Relaxed structures: amorphous Al79Si13Hf8 oxynitride with 26% N

A learned potential made each cell by melting and quenching, and DFT then relaxed it at 0 K.

A cell of the glass, with its volume free (Al33Hf3N15O43Si5), relaxed in r2SCAN+rVV10:
99
Lattice="10.315 0 0 0 10.315 0 0 0 10.315" pbc="T T T"
O 8.26 4.358 0.268
O 5.26 5.372 0.303
N 0.394 5.628 0.396
Al 1.239 8.963 0.444
N 5.395 0.879 0.61
Si 9.892 4.22 0.646
Al 4.858 2.654 0.661
N 8.4 1.54 0.896
O 10.248 10.152 1.086
Al 10.294 1.678 1.243
N 2.775 9.713 1.34
Al 8.419 10.031 1.365
N 3.536 3.666 1.471
Al 7.879 3.093 1.628
Al 1.645 6.26 1.643
N 3.462 6.528 1.618
Al 6.763 7.45 1.59
O 8.336 8.253 1.806
O 0.875 7.831 1.882
O 5.441 8.617 1.883
Al 4.726 5.192 2.097
Al 5.578 0.101 2.241
O 1.622 1.771 2.24
N 9.601 3.524 2.242
Al 3.729 8.211 2.245
O 6.288 3.229 2.333
O 6.378 6.141 2.716
O 7.248 0.075 2.84
Si 2.559 0.45 2.779
Al 2.365 3.433 2.836
Al 9.731 7.81 2.793
O 1.434 5.003 2.908
N 4.185 0.551 3.352
O 9.162 6.244 3.354
Al 10.107 4.738 3.535
O 4.658 4.54 3.93
O 9.504 9.2 3.855
Al 6.121 3.51 4.065
Al 7.593 6.293 4.228
N 3.694 8.046 4.158
Al 7.856 9.631 4.314
N 1.847 0.084 4.407
O 7.017 8.022 4.425
O 2.28 3.144 4.529
O 1.033 7.566 4.587
O 7.417 4.555 4.684
Al 5.347 7.869 4.949
Al 0.511 9.237 4.997
Al 3.742 10.006 4.95
Si 2.495 7.403 5.225
O 6.166 2.311 5.34
O 10.121 4.516 5.283
Al 4.171 4.976 5.569
O 8.128 0.297 5.659
O 2.575 5.774 5.665
Hf 1.93 1.775 5.835
O 5.273 6.4 5.928
O 5.149 9.323 5.91
O 8.394 6.397 6.067
Al 8.453 4.593 6.177
O 3.687 1.028 6.284
Al 1.145 4.869 6.413
Al 7.486 1.644 6.462
O 10.146 8.75 6.55
O 2.615 8.31 6.586
Al 4.978 2.193 6.702
O 4.291 3.759 6.751
O 0.513 0.873 6.948
Al 9.555 7.186 7.134
N 8.479 3.064 7.159
O 1.353 3.278 7.15
Al 5.714 6.627 7.647
Al 5.415 9.761 7.592
N 6.14 1.118 7.701
N 0.435 5.924 7.736
O 6.488 8.301 7.991
Al 10.131 9.805 7.985
Hf 10.076 2.376 8.138
O 6.805 5.382 8.078
Al 2.767 8.384 8.367
O 4.235 6.97 8.491
O 8.966 0.712 8.597
O 9.048 8.132 8.617
O 4.034 9.628 8.742
O 1.265 9.602 9.002
O 2.553 4.919 9.347
Si 1.2 6.014 9.256
Si 7.568 8.208 9.261
Hf 7.069 1.297 9.611
O 3.351 1.985 9.744
Al 6.738 4.896 9.738
N 2.054 7.4 9.761
O 6.199 3.142 9.877
Al 3.727 6.237 10.044
O 7.415 9.555 10.145
Al 3.775 0.317 10.206
N 0.49 2.924 10.158
Al 2.38 3.358 10.207
O 7.135 6.966 10.208

A cell of the glass, with its volume free (Al31Hf3N15O42Si6), relaxed in r2SCAN+rVV10:
97
Lattice="10.1428 0 0 0 10.1428 0 0 0 10.1428" pbc="T T T"
O 4.79 3.636 0.104
O 6.446 1.361 0.232
O 8.822 0.404 0.495
Al 1.388 3.599 0.729
Al 7.987 6.886 0.768
O 7.04 8.34 0.988
O 3.837 7.491 1.094
O 8.334 3.461 1.192
Al 5.167 2.306 1.263
O 1.984 9.943 1.333
Al 6.96 10.093 1.299
O 6.463 5.954 1.424
O 0.706 2.187 1.45
O 1.282 6.848 1.603
Al 5.493 7.659 1.769
O 2.33 4.393 1.888
O 5.266 9.685 1.878
Al 9.158 1.8 2.095
O 8.944 6.202 2.154
N 3.676 1.969 2.419
Hf 2.519 8.327 2.567
O 7.712 0.77 2.681
Al 1.809 1.233 2.67
N 6.015 3.066 2.758
Hf 7.392 4.572 2.789
Si 0.194 6.688 2.865
Al 4.357 0.413 3.11
O 0.047 0.92 3.433
N 0.456 8.268 3.41
O 8.636 2.958 3.506
Si 2.083 4.367 3.456
N 4.968 7.627 3.555
O 2.752 10.02 3.706
Al 4.446 3.14 3.751
O 0.749 5.324 3.753
O 7.899 8.469 3.937
Al 6.929 1.799 4.027
Al 9.33 9.579 3.998
O 1.669 2.869 4.099
N 3.593 4.803 4.163
O 2.536 7.231 4.378
Al 6.171 8.829 4.401
N 5.537 0.448 4.488
O 7.405 5.669 4.5
Si 4.059 6.521 4.503
Al 9.462 2.337 4.967
O 8.125 1.076 5.3
O 6.508 3.235 5.256
Al 0.968 8.016 5.267
O 9.793 6.773 5.415
Al 7.998 7.223 5.375
O 4.008 2.501 5.47
O 9.978 9.396 5.695
O 9.172 3.948 5.775
Al 2.12 2.411 5.919
Al 0.289 5.158 5.932
Al 4.486 0.55 6.043
Al 7.527 4.602 6.009
N 4.601 6.217 6.06
O 0.472 1.803 6.195
N 6.73 8.485 6.162
Al 3.641 4.684 6.259
N 1.877 4.259 6.545
Al 7.292 0.059 6.632
O 2.791 0.775 6.714
Al 5.691 2.851 6.779
O 1.814 8.119 6.781
O 4.186 9.04 6.759
O 7.744 6.225 6.919
Al 5.309 7.607 7.017
Al 10.1 0.381 7.081
O 5.868 1.13 7.11
Si 2.596 9.335 7.461
O 6.854 3.971 7.571
O 0.083 5.666 7.655
N 4.38 3.737 7.768
N 8.474 0.131 8.032
Al 8.822 6.46 8.245
Al 1.467 4.798 8.333
N 1.053 10.081 8.534
N 5.222 6.808 8.726
O 8.767 2.815 8.925
Hf 5.855 4.975 9.021
O 3.207 8.946 9.019
Si 3.761 2.941 9.105
O 2.233 6.279 9.164
Al 7.929 1.348 9.321
O 2.234 3.452 9.31
Al 9.581 9.432 9.361
O 7.93 5.391 9.531
Al 3.654 7.297 9.501
O 3.657 1.412 9.591
N 9.37 7.575 9.658
Al 2.381 0.191 9.824
Si 8.905 4.04 9.929
N 0.261 4.746 10.039
Al 0.741 6.531 10.122

A cell of the glass, with its volume free (Al34Hf4N16O45Si5), relaxed in r2SCAN+rVV10:
104
Lattice="10.4275 0 0 0 10.4275 0 0 0 10.4275" pbc="T T T"
O 9.376 5.266 0.076
Hf 7.141 4.412 0.223
N 0.405 2.98 0.338
Hf 4.691 6.372 0.294
Hf 0.355 9.382 0.302
O 3.651 4.275 0.376
N 8.809 8.291 0.511
Hf 9.143 1.872 0.583
O 7.142 0.455 0.766
Al 1.878 4.075 0.882
Al 5.45 0.508 1.233
O 1.365 5.649 1.513
O 6.244 7.917 1.471
O 1.883 9.38 1.522
O 9.901 0.331 1.7
O 7.78 2.965 1.72
N 5.715 4.963 1.655
Si 7.876 7.935 1.92
Al 10.031 5.674 2.005
O 3.747 7.097 2.048
O 4.911 1.923 2.111
Al 4.368 3.641 2.088
O 2.58 3.485 2.366
N 8.276 6.348 2.471
O 4.971 9.878 2.615
Al 2.024 6.85 2.699
O 0.209 7.244 2.763
Al 5.011 8.123 2.769
O 10.012 4.167 2.907
Al 6.667 5.663 3.117
Al 1.956 9.749 3.204
Al 9.271 0.044 3.291
N 8.294 8.903 3.325
Al 7.414 2.687 3.452
O 2.857 0.672 3.8
Al 4.625 0.804 3.78
O 9.039 1.883 3.89
O 4.292 3.975 3.913
Al 9.299 7.389 3.939
O 5.882 7.18 4.02
O 2.388 8.221 3.996
Si 10.155 3.193 4.144
Al 2.501 3.992 4.085
O 0.39 10.199 4.091
O 2.047 5.721 4.15
O 1.227 2.599 4.325
N 7.046 4.314 4.308
N 6.145 1.75 4.522
Al 5.539 3.501 5.024
Al 2.009 1.269 5.349
O 8.242 6.66 5.285
O 0.133 7.662 5.294
O 4.861 9.963 5.296
Al 1.998 6.969 5.421
Al 6.858 7.825 5.403
N 9.827 4.025 5.601
Al 0.496 9.362 5.609
Al 8.134 4.865 5.698
O 3.573 2.056 5.786
Al 6.239 0.525 5.884
O 7.337 9.501 5.987
O 2.265 4.135 6.084
O 3.613 7.334 6.169
Al 3.663 9.159 6.307
N 2.058 10.011 6.275
O 4.785 4.31 6.472
O 0.582 1.654 6.77
Al 0.756 4.725 6.778
Si 3.43 3.258 6.864
O 6.118 7.027 6.898
Al 9.441 2.671 6.955
O 7.651 3.735 6.977
Al 4.595 6.099 7.056
N 1.257 6.461 7.178
Al 10.116 7.482 7.175
N 10.035 9.376 7.208
O 8.321 1.338 7.266
Al 8.35 9.997 7.442
O 5.887 1.217 7.556
Al 0.97 0.171 7.711
O 4.157 9.401 7.984
O 10.223 3.887 8.075
N 8.761 6.803 8.116
Al 6.969 2.636 8.192
N 3.221 2.88 8.426
Al 7.075 7.342 8.393
Al 5.526 10.285 8.62
N 3.972 5.675 8.734
N 7.056 9.252 8.671
Al 2.106 6.539 8.946
Si 4.181 3.968 9.213
O 1.667 10.183 9.292
N 5.823 3.535 9.4
O 8.252 2.883 9.514
O 1.418 5.01 9.582
Al 3.251 9.443 9.556
O 9.393 0.229 9.667
Si 0.03 4.165 9.656
O 0.626 7.592 9.687
O 6.547 6.337 9.794
Al 9.405 6.945 9.779
O 3.202 7.741 9.903
Al 7.935 9.711 10.181
O 4.628 10.404 10.19

A cell of the glass, with its volume free (Al33Hf3N15O43Si5), relaxed in r2SCAN+rVV10:
99
Lattice="10.3667 0 0 0 10.3667 0 0 0 10.3667" pbc="T T T"
O 5.482 0.408 0.289
N 3.329 6.007 0.315
Al 6.81 8.863 0.374
O 3.053 9.211 0.623
O 6.711 2.463 0.724
Al 4.261 4.46 0.781
Al 3.93 7.637 0.772
Al 9.371 10.236 0.826
O 7.584 7.21 0.866
O 5.946 4.992 1.024
O 1.185 3.479 1.151
Si 9.277 7.265 1.245
O 8.834 3.807 1.388
Al 5.263 1.497 1.775
O 9.566 8.772 1.798
O 4.043 2.952 1.85
Al 6.331 6.452 1.925
O 6.797 9.293 2.145
N 9.071 1.015 2.19
Al 2.72 10.022 2.16
Al 7.866 2.526 2.269
Al 10.361 4.439 2.326
O 4.872 7.52 2.285
O 1.815 1.147 2.43
N 9.622 6.163 2.418
O 4.326 0.146 2.613
Al 2.31 3.008 2.572
O 6.58 1.362 2.938
O 1.877 4.886 2.911
Al 5.331 9.109 3.089
Al 0.197 1.26 3.215
Al 7.839 10.347 3.189
O 2.335 8.665 3.259
O 7.01 6.242 3.482
N 0.262 3.013 3.732
O 7.731 3.488 3.847
Al 8.695 6.992 3.947
O 3.155 3.39 4.333
O 8.011 8.727 4.337
Si 2.432 4.929 4.435
Al 3.435 7.778 4.53
Al 1.034 8.802 4.465
O 0.421 0.067 4.593
O 3.508 6.074 4.649
Al 7.131 4.954 4.677
O 10.319 7.507 4.675
O 8.227 0.787 4.781
N 4.911 8.763 4.815
Al 8.199 2.46 5.244
Si 0.56 3.237 5.403
N 8.637 5.683 5.452
N 1.198 4.831 5.653
O 2.2 8.301 5.72
O 4.308 0.932 5.839
Al 3.312 2.386 5.776
Al 7.868 9.726 5.781
O 1.628 2.01 5.93
Al 10.332 6.217 5.857
O 6.086 5.378 6.052
Si 4.858 9.743 6.154
Al 0.211 0.699 6.31
O 6.917 2.892 6.264
N 9.684 2.53 6.397
O 6.378 10.333 6.503
Al 5.753 1.787 6.771
O 9.126 9.93 6.944
N 4.241 3.146 7.119
Al 5.08 4.746 7.333
Hf 7.788 5.875 7.337
O 9.789 7.068 7.419
Al 2.347 8.719 7.426
N 4.181 9.133 7.625
N 1.116 10.094 7.607
O 6.908 7.597 7.656
O 4.13 6.166 8.022
Al 9.564 3.046 8.199
Al 5.256 7.691 8.239
O 5.738 1.554 8.525
O 6.4 4.773 8.573
N 1.759 7.488 8.623
Hf 9.846 9 8.59
Al 4.148 2.296 8.74
N 9.172 4.808 8.729
Al 0.16 6.171 8.827
O 0.801 2.436 8.912
O 1.58 5.033 8.907
Al 1.427 0.769 9.045
O 8.243 2.354 9.138
Si 2.775 6.232 9.091
O 3.161 0.92 9.272
Al 7.008 1.145 9.744
Al 4.258 9.849 9.686
O 3.522 3.504 9.805
Al 1.719 3.596 9.895
N 8.083 9.902 9.868
O 9.834 7.281 10.05
N 5.255 8.228 9.969
Hf 7.636 4.112 10.127
O 0.378 10.23 10.102

A cell of the glass, with its volume free (Al31Hf3N15O42Si6), relaxed in r2SCAN+rVV10:
97
Lattice="10.376 0 0 0 10.376 0 0 0 10.376" pbc="T T T"
Al 2.157 9.611 0.107
O 1.725 2.834 0.226
O 5.877 0.666 0.319
O 4.595 3.271 0.322
O 0.764 0.252 0.434
Al 5.181 6.705 0.504
O 8.634 6.86 0.497
Si 0.466 1.948 0.6
N 5.974 8.356 0.611
O 7.644 2.581 0.81
Al 5.89 2.354 0.924
Si 9.264 5.432 1.006
O 1.562 7.87 0.964
Al 3.146 2.992 1.19
O 3.567 9.46 1.15
Hf 6.991 9.785 1.542
O 0.214 5.823 1.873
O 10.155 2.237 2.001
O 4.72 5.993 2.041
O 8.417 4.622 2.141
O 2.988 1.517 2.251
Al 8.502 2.702 2.467
O 9.678 9.194 2.621
O 5.944 2.912 2.683
O 3.259 3.908 2.736
Hf 0.47 7.551 2.705
Al 3.708 10.309 2.669
O 5.429 0.236 2.868
Al 5.082 4.474 3.112
N 7.894 1.012 3.15
Al 3.801 6.701 3.49
O 7.431 8.891 3.613
Si 8.778 10.041 3.699
Al 2.81 2.508 3.762
O 2.37 9.978 3.825
Al 6.086 1.545 3.941
O 6.786 5.078 3.946
Al 8.529 5.06 3.873
N 2.008 7.262 4.086
N 4.577 8.28 4.062
O 8.973 3.35 4.166
O 4.304 2.053 4.627
N 4.364 5.382 4.611
N 9.488 6.436 4.637
Si 6.137 8.566 4.657
Al 9.861 2.102 4.957
N 1.364 2.214 4.965
Al 3.007 8.679 4.95
N 9.756 0.047 5.069
Al 1.365 0.323 5.111
Al 6.002 5.719 5.334
Al 0.836 6.419 5.322
O 6.538 2.317 5.639
O 6.723 7.309 5.575
O 6.095 9.903 5.562
O 1.725 5.057 5.902
Al 4.853 2.636 6.226
Al 3.471 5.328 6.168
Al 8.834 7.115 6.396
N 2.353 9.692 6.406
O 9.257 2.016 6.636
Al 1.763 3.352 6.586
O 0.337 7.521 6.649
O 3.537 3.66 6.78
O 5.977 4.752 6.76
Al 8.895 10.191 6.854
O 3.741 6.839 6.994
Al 7.56 2.29 7.083
Al 5.902 10.223 7.249
O 4.682 1.152 7.273
O 8.254 8.573 7.296
Al 1.047 8.896 7.464
O 7.439 0.591 7.602
O 1.866 1.826 7.618
Al 3.057 0.572 7.674
O 0.365 3.73 7.674
N 8.566 6.05 7.916
Al 0.141 1.908 7.996
N 10.318 10.268 7.99
Al 6.976 5.025 8.18
Al 4.696 7.221 8.352
O 5.349 8.957 8.401
N 7.372 3.279 8.559
Al 10.09 5.11 8.569
O 1.677 8.473 9.065
N 6.063 6.296 9.232
O 3.314 0.015 9.323
O 1.124 5.927 9.278
Hf 7.701 7.676 9.308
Al 9.687 0.003 9.681
N 9.665 1.853 9.672
Si 8.44 3.064 9.821
O 3.606 6.979 9.873
Si 1.942 7.09 9.915
N 9.386 4.408 10.106
Al 4.808 9.702 10.154
O 8.339 9.501 10.29

A cell of the glass, with its volume free (Al33Hf4N15O45Si5), relaxed in r2SCAN+rVV10:
102
Lattice="10.5606 0 0 0 10.5606 0 0 0 10.5606" pbc="T T T"
O 4.745 3.84 -0.001
O 8.651 0.997 0.078
O 10.418 5.136 0.1
O 9.833 9.226 0.051
O 7.939 6.989 0.248
O 0.653 2.322 0.404
Hf 8.453 5.02 0.463
O 0.784 7.512 0.855
O 4.063 9.111 0.962
O 1.592 10.253 0.996
Al 7.102 1.028 1.205
Al 1.971 1.463 1.159
O 2.192 4.401 1.19
N 6.747 9.833 1.202
Al 9.768 1.829 1.256
Al 4.281 7.32 1.358
O 8.923 3.326 1.519
Al 7.379 8.146 1.493
Hf 1.233 5.909 1.891
Hf 0.058 9.354 2.019
Al 5.212 9.516 2.34
N 5.81 7.636 2.39
O 9.003 7.984 2.402
N 2.944 6.846 2.504
N 10.011 0.651 2.636
O 2.682 1.937 2.595
O 7.07 2.107 2.607
N 7.787 5.428 2.562
Al 8.036 3.619 3.12
O 5.18 0.453 3.282
Si 8.879 6.533 3.323
N 10.492 5.91 3.586
O 1.077 8.506 3.638
Si 2.682 7.977 3.694
Al 6.384 6.534 3.763
O 3.751 9.172 3.754
Al 5.875 2 3.954
Si 2.903 2.561 4.02
O 4.419 3.194 4.173
Al 9.559 1.166 4.4
O 1.726 3.568 4.435
N 9.289 3.146 4.477
O 6.765 3.668 4.509
N 7.964 7.095 4.616
Al 0.162 4.305 4.709
Al 4.497 10.501 4.92
O 3.042 1.181 5.013
Al 0.583 7.079 5.03
O 8.451 10.357 4.991
O 2.391 7.132 5.14
N 5.235 6.205 5.198
Al 5.27 4.315 5.477
Al 8.488 8.609 5.469
N 5.822 1.167 5.62
O 0.142 1.042 5.724
Al 7.991 3.393 5.913
O 0.372 5.506 6.084
Al 3.571 6.185 6.102
Al 1.783 0.894 6.181
N 10.1 8.035 6.245
O 4.578 9.243 6.194
Al 7.293 0.256 6.398
O 3.578 4.444 6.464
Al 5.704 7.666 6.513
O 7.099 8.9 6.55
O 8.393 1.83 6.704
O 1.965 9.812 6.749
O 8.489 4.953 6.915
N 6.302 3.718 6.98
Al 9.668 6.315 7.06
Al 5.686 2.006 7.273
O 1.672 2.171 7.324
Al 0.402 9.234 7.449
Al 10.092 1.766 7.464
N 3.94 7.212 7.543
Al 3.349 8.942 7.476
Al 2.871 3.356 7.689
Si 7.11 4.883 7.902
N 6.535 6.479 7.98
O 6.452 0.6 8.055
O 4.243 2.333 8.239
N 10.06 0.086 8.263
O 10.118 3.153 8.541
O 9.379 7.003 8.712
O 1.259 8.348 8.743
Al 4.925 6.811 8.977
O 3.887 9.77 8.964
O 2.246 4.197 9.138
Al 7.601 7.549 9.137
O 7.846 9.36 9.184
O 7.501 4.445 9.425
Si 9.134 10.319 9.594
Hf 5.92 10.026 9.665
Al 0.599 3.71 9.782
Al 0.065 7.738 9.845
O 5.871 8.037 9.778
Al 4.537 2.266 10.003
O 3.966 6.375 10.424
O 3.223 1.22 10.527
O 5.901 1.36 10.531
Al 3.318 4.727 10.502
Al 2.962 9.985 10.455
